Relaxed point defects in Ba2Mg2MnF10 (C2/m)

Each is one defect in a periodic cell, named by the atoms that it adds and removes. Nearby atoms may have rearranged, and its site needn't be the most stable one. Unless it was free, the lattice is the bulk crystal's, which may come from another functional.

One Mn vacancy (Ba12F60Mg12Mn5, net moment 23 μB), relaxed in r2SCAN+U:
89
Lattice="-2.9057 5.8951 7.6038 -6.3176 2.9476 -7.5598 -15.5408 -5.8951 -7.5158" pbc="T T T"
F -20.426 -1.483 -11.355
F -17.111 -1.405 -11.253
Ba -18.542 -0.069 -9.777
Ba -12.623 0.029 -9.551
F -19.014 -3.02 -9.533
F -21.608 0.048 -9.475
F -15.376 0.059 -8.834
F -15.406 -2.939 -8.717
F -17.489 1.512 -7.712
F -8.277 1.46 -7.736
Mg -15.564 -1.451 -7.554
F -17.549 -1.405 -7.595
Mg -9.556 -0.032 -7.602
F -20.143 1.455 -7.642
Mg -15.529 -4.419 -7.539
Mg -21.516 -0.026 -7.495
Mg -15.525 1.463 -7.477
F -10.911 1.491 -7.53
Mg -12.344 -2.915 -7.403
F -13.581 -1.39 -7.364
F -10.967 -1.433 -7.443
Mg -12.289 2.963 -7.448
F -22.779 1.464 -7.334
F -13.551 1.475 -7.318
F -6.517 2.943 -6.255
F -15.709 0.001 -6.19
F -15.668 -2.934 -6.14
F -15.603 2.966 -6.148
F -18.859 2.921 -5.748
F -9.557 0.087 -5.624
F -12.138 -2.839 -5.494
Ba -9.244 2.881 -5.534
F -11.938 3.108 -5.545
Ba -18.469 0.292 -5.367
Ba -12.434 -0.035 -5.22
Ba -21.53 2.959 -5.036
Mn -6.213 -0.047 -4.225
Mn -15.365 -2.898 -4.128
F -14.127 1.683 -3.953
Mn -15.471 2.967 -4.016
F -4.832 1.41 -3.899
F -14.147 4.283 -3.935
F -14.129 -1.353 -3.775
F -7.776 -1.415 -3.756
F -7.743 1.411 -3.779
F -16.688 1.588 -3.814
F -16.71 4.314 -3.826
F -17.171 -1.629 -3.674
F -20.06 1.298 -3.715
F -7.922 4.642 -3.729
F -10.714 -1.411 -3.612
F -10.684 1.527 -3.638
F -10.556 4.56 -3.523
Mn -9.302 5.911 -3.463
Mn -9.307 0.026 -3.313
Ba -3.053 0.073 -2.248
Ba -6.224 2.894 -2.072
Ba -12.257 2.965 -2.145
F -12.787 0.228 -1.987
Ba -15.528 0.038 -1.899
F -5.994 -0.028 -1.871
F -12.797 5.734 -1.911
F -15.127 2.98 -1.807
F -9.153 5.895 -1.355
F -9.118 2.923 -1.312
F -18.258 -0.015 -1.243
F -9.095 0.016 -1.232
F -4.656 4.361 -0.203
Mg -12.468 0.04 -0.098
F -1.981 1.441 -0.079
F -11.168 1.514 -0.071
F -4.609 1.482 -0.064
Mg -3.219 2.962 -0.094
F -11.195 4.374 -0.057
Mg -9.235 4.389 -0.011
Mg -9.205 7.397 0.024
Mg -9.211 1.51 0.07
F -13.829 1.554 0.083
F -7.27 4.388 0.064
F -7.241 1.511 0.152
F -16.456 1.433 0.27
F -9.295 5.882 1.301
F -9.267 2.977 1.362
F -3.351 2.937 1.915
F -5.619 5.638 1.897
Ba -6.217 2.982 2.217
Ba -12.211 2.742 2.295
F -7.727 4.389 3.76
F -4.282 4.255 4.054
